Relaxed structures from a DFT study of these cases:
- Al in place of one Ti atom in the top plane of the Si/Ti-terminated C54-TiSi2(131) surface; axes a < b < c
- Al in place of one Ti atom 0.6 Å below the Si/Ti-terminated C54-TiSi2(131) surface; axes a < b < c
- Al in place of one Ti atom 2.8 Å below the Si/Ti-terminated C54-TiSi2(131) surface; axes a < b < c
- Al in place of one Ti atom 4.6 Å below the Si/Ti-terminated C54-TiSi2(131) surface; axes a < b < c

They can include metastable forms, forms that only their symmetry keeps from distorting, and reference structures, such as a clean host or a free molecule. Many lattices were held, and may come from another functional. Learned potentials proposed many of the starting structures, and made any amorphous part.

A slab (1 Al, 40 Si and 19 Ti atoms), relaxed in rev-vdW-DF2 with the first 18 atoms held:
60
Lattice="8.3057 0 0 -4.139 8.8658 0 0 0 23.3" pbc="T T F"
Si -1.577 3.965 5.5
Si 1.216 3.954 5.54
Ti 3.972 3.96 5.52
Ti -2.25 8.393 5.52
Si 0.507 8.398 5.5
Si 3.299 8.387 5.54
Si 0.493 1.588 6.075
Si 3.285 1.577 6.115
Ti 6.042 1.582 6.095
Ti -0.18 6.015 6.095
Si 2.576 6.021 6.075
Si 5.368 6.01 6.115
Ti -0.194 3.316 7.821
Si 2.562 3.321 7.801
Si 5.355 3.31 7.841
Si -0.868 7.743 7.841
Ti 1.889 7.749 7.821
Si 4.646 7.754 7.801
Si 4.607 0.959 8.318
Si -1.61 5.387 8.324
Ti 1.863 0.942 8.363
Si 7.422 0.933 8.378
Si 1.2 5.361 8.384
Ti 3.951 5.371 8.376
Si 1.184 2.665 10.135
Ti 3.952 2.68 10.108
Si 6.713 2.665 10.09
Ti -2.274 7.101 10.101
Si 0.48 7.092 10.089
Si 3.259 7.093 10.132
Si 0.461 0.306 10.643
Si 3.244 0.303 10.666
Ti 6.003 0.293 10.669
Ti -0.209 4.722 10.703
Si 2.544 4.738 10.686
Si 5.346 4.727 10.69
Si 2.549 2.035 12.391
Si 4.639 6.446 12.392
Ti -0.195 2.01 12.45
Si 5.361 2.002 12.454
Si -0.871 6.423 12.478
Ti 1.862 6.454 12.456
Si 0.364 8.542 12.808
Ti -2.3 8.519 12.945
Si 3.332 8.49 12.925
Si -1.628 4.066 12.971
Ti 3.939 4.084 12.976
Si 1.217 4.057 13.105
Si 6.604 1.513 14.627
Ti 3.969 1.367 14.683
Ti -2.287 5.846 14.666
Si 0.275 5.846 14.684
Si 1.247 1.389 14.767
Si 3.385 5.77 14.818
Al 1.766 7.927 14.984
Ti -0.233 3.438 15.281
Si 2.542 3.482 15.312
Si 5.245 3.537 15.332
Si -3.647 7.946 15.27
Si -1.142 8.01 15.401

A slab (1 Al, 40 Si and 19 Ti atoms), relaxed in rev-vdW-DF2 with the first 18 atoms held:
60
Lattice="8.3057 0 0 -4.139 8.8658 0 0 0 23.3" pbc="T T F"
Si -1.577 3.965 5.5
Si 1.216 3.954 5.54
Ti 3.972 3.96 5.52
Ti -2.25 8.393 5.52
Si 0.507 8.398 5.5
Si 3.299 8.387 5.54
Si 0.493 1.588 6.075
Si 3.285 1.577 6.115
Ti 6.042 1.582 6.095
Ti -0.18 6.015 6.095
Si 2.576 6.021 6.075
Si 5.368 6.01 6.115
Ti -0.194 3.316 7.821
Si 2.562 3.321 7.801
Si 5.355 3.31 7.841
Si -0.868 7.743 7.841
Ti 1.889 7.749 7.821
Si 4.646 7.754 7.801
Si 4.606 0.958 8.319
Si -1.611 5.389 8.321
Ti 1.863 0.939 8.369
Si 7.423 0.929 8.377
Si 1.2 5.363 8.378
Ti 3.947 5.373 8.364
Si 1.191 2.658 10.137
Ti 3.96 2.672 10.11
Si 6.714 2.656 10.091
Ti -2.281 7.108 10.095
Si 0.48 7.099 10.077
Si 3.263 7.098 10.12
Si 0.461 0.306 10.668
Si 3.248 0.301 10.684
Ti 6.005 0.287 10.676
Ti -0.211 4.721 10.701
Si 2.552 4.732 10.662
Si 5.36 4.723 10.699
Si 4.561 6.508 12.262
Ti -0.197 2.015 12.446
Si 2.572 2.043 12.398
Si 5.355 2.002 12.437
Si -0.854 6.498 12.356
Ti 1.856 6.463 12.44
Si -1.638 4.053 12.924
Si 1.23 4.047 13.05
Ti 3.95 4.108 12.984
Ti -2.299 8.537 13.013
Si 0.448 8.524 12.977
Si 3.321 8.477 13.096
Si 6.609 1.438 14.641
Al -2.371 5.965 14.565
Ti 3.976 1.445 14.658
Si 1.264 1.486 14.742
Si 3.132 5.816 14.731
Si 0.402 5.873 14.662
Ti -0.273 3.498 15.243
Si 5.401 3.551 15.243
Ti 1.808 7.883 15.241
Si 2.594 3.489 15.389
Si -0.937 8.025 15.388
Si 4.519 8.106 15.391

A slab (1 Al, 40 Si and 19 Ti atoms), relaxed in rev-vdW-DF2 with the first 18 atoms held:
60
Lattice="8.3057 0 0 -4.139 8.8658 0 0 0 23.3" pbc="T T F"
Si -1.577 3.965 5.5
Si 1.216 3.954 5.54
Ti 3.972 3.96 5.52
Ti -2.25 8.393 5.52
Si 0.507 8.398 5.5
Si 3.299 8.387 5.54
Si 0.493 1.588 6.075
Si 3.285 1.577 6.115
Ti 6.042 1.582 6.095
Ti -0.18 6.015 6.095
Si 2.576 6.021 6.075
Si 5.368 6.01 6.115
Ti -0.194 3.316 7.821
Si 2.562 3.321 7.801
Si 5.355 3.31 7.841
Si -0.868 7.743 7.841
Ti 1.889 7.749 7.821
Si 4.646 7.754 7.801
Si 4.606 0.957 8.319
Si -1.607 5.386 8.321
Ti 1.862 0.938 8.35
Si 7.419 0.933 8.375
Si 1.206 5.36 8.383
Ti 3.949 5.375 8.39
Si 0.439 7.123 10.016
Si 1.194 2.65 10.135
Ti 3.962 2.657 10.123
Si 6.724 2.668 10.096
Ti -2.28 7.104 10.102
Si 3.304 7.14 10.08
Si 2.549 4.705 10.596
Si 0.471 0.308 10.67
Si 3.263 0.284 10.7
Ti 6.008 0.294 10.689
Ti -0.182 4.728 10.71
Si 5.357 4.719 10.678
Ti -0.224 2.033 12.426
Si 2.52 2.039 12.382
Al 1.9 6.431 12.444
Si 4.718 6.438 12.396
Si 5.324 2.014 12.459
Si -0.925 6.417 12.468
Si 0.424 8.516 12.929
Si -1.649 4.071 12.971
Ti 3.896 4.11 12.953
Ti -2.284 8.508 12.988
Si 1.196 4.013 13.149
Si 3.363 8.514 13.103
Si 6.559 1.434 14.638
Si 1.202 1.399 14.727
Ti 3.929 1.384 14.658
Ti -2.257 5.805 14.693
Si 3.404 5.755 14.873
Si 0.35 5.815 15.012
Ti -0.301 3.428 15.239
Ti 1.858 7.838 15.157
Si 2.508 3.494 15.296
Si 5.171 3.541 15.298
Si -0.882 7.89 15.252
Si 4.588 7.873 15.26

A slab (1 Al, 40 Si and 19 Ti atoms), relaxed in rev-vdW-DF2 with the first 18 atoms held:
60
Lattice="8.3057 0 0 -4.139 8.8658 0 0 0 23.3" pbc="T T F"
Si -1.577 3.965 5.5
Si 1.216 3.954 5.54
Ti 3.972 3.96 5.52
Ti -2.25 8.393 5.52
Si 0.507 8.398 5.5
Si 3.299 8.387 5.54
Si 0.493 1.588 6.075
Si 3.285 1.577 6.115
Ti 6.042 1.582 6.095
Ti -0.18 6.015 6.095
Si 2.576 6.021 6.075
Si 5.368 6.01 6.115
Ti -0.194 3.316 7.821
Si 2.562 3.321 7.801
Si 5.355 3.31 7.841
Si -0.868 7.743 7.841
Ti 1.889 7.749 7.821
Si 4.646 7.754 7.801
Si 4.56 0.976 8.226
Si 7.463 0.934 8.284
Si -1.614 5.392 8.325
Ti 1.859 0.94 8.386
Si 1.207 5.362 8.39
Ti 3.953 5.368 8.373
Si 6.709 2.728 10.039
Si 1.189 2.685 10.13
Ti 3.978 2.673 10.098
Ti -2.261 7.139 10.104
Si 0.467 7.093 10.058
Si 3.306 7.076 10.154
Si 0.538 0.339 10.702
Si 3.198 0.336 10.704
Al 6.017 0.316 10.7
Ti -0.2 4.74 10.697
Si 2.55 4.746 10.661
Si 5.354 4.75 10.703
Si 2.551 2.077 12.408
Ti 1.906 6.489 12.443
Si 4.641 6.515 12.385
Ti -0.213 2.052 12.464
Si 5.347 2.072 12.492
Si -0.873 6.452 12.46
Si -1.644 4.117 12.948
Ti 3.924 4.146 12.953
Si 0.429 8.468 13.049
Ti -2.262 8.561 12.993
Si 1.202 4.102 13.056
Si 3.381 8.493 13.213
Ti 3.946 1.422 14.622
Si 6.573 1.456 14.655
Ti -2.25 5.854 14.691
Si 0.386 5.897 14.704
Si 1.239 1.427 14.77
Si 3.338 5.867 14.751
Ti -0.273 3.468 15.209
Si 2.536 3.528 15.252
Si 5.234 3.548 15.264
Si -3.678 7.946 15.337
Ti 1.84 7.901 15.262
Si -0.93 7.984 15.305
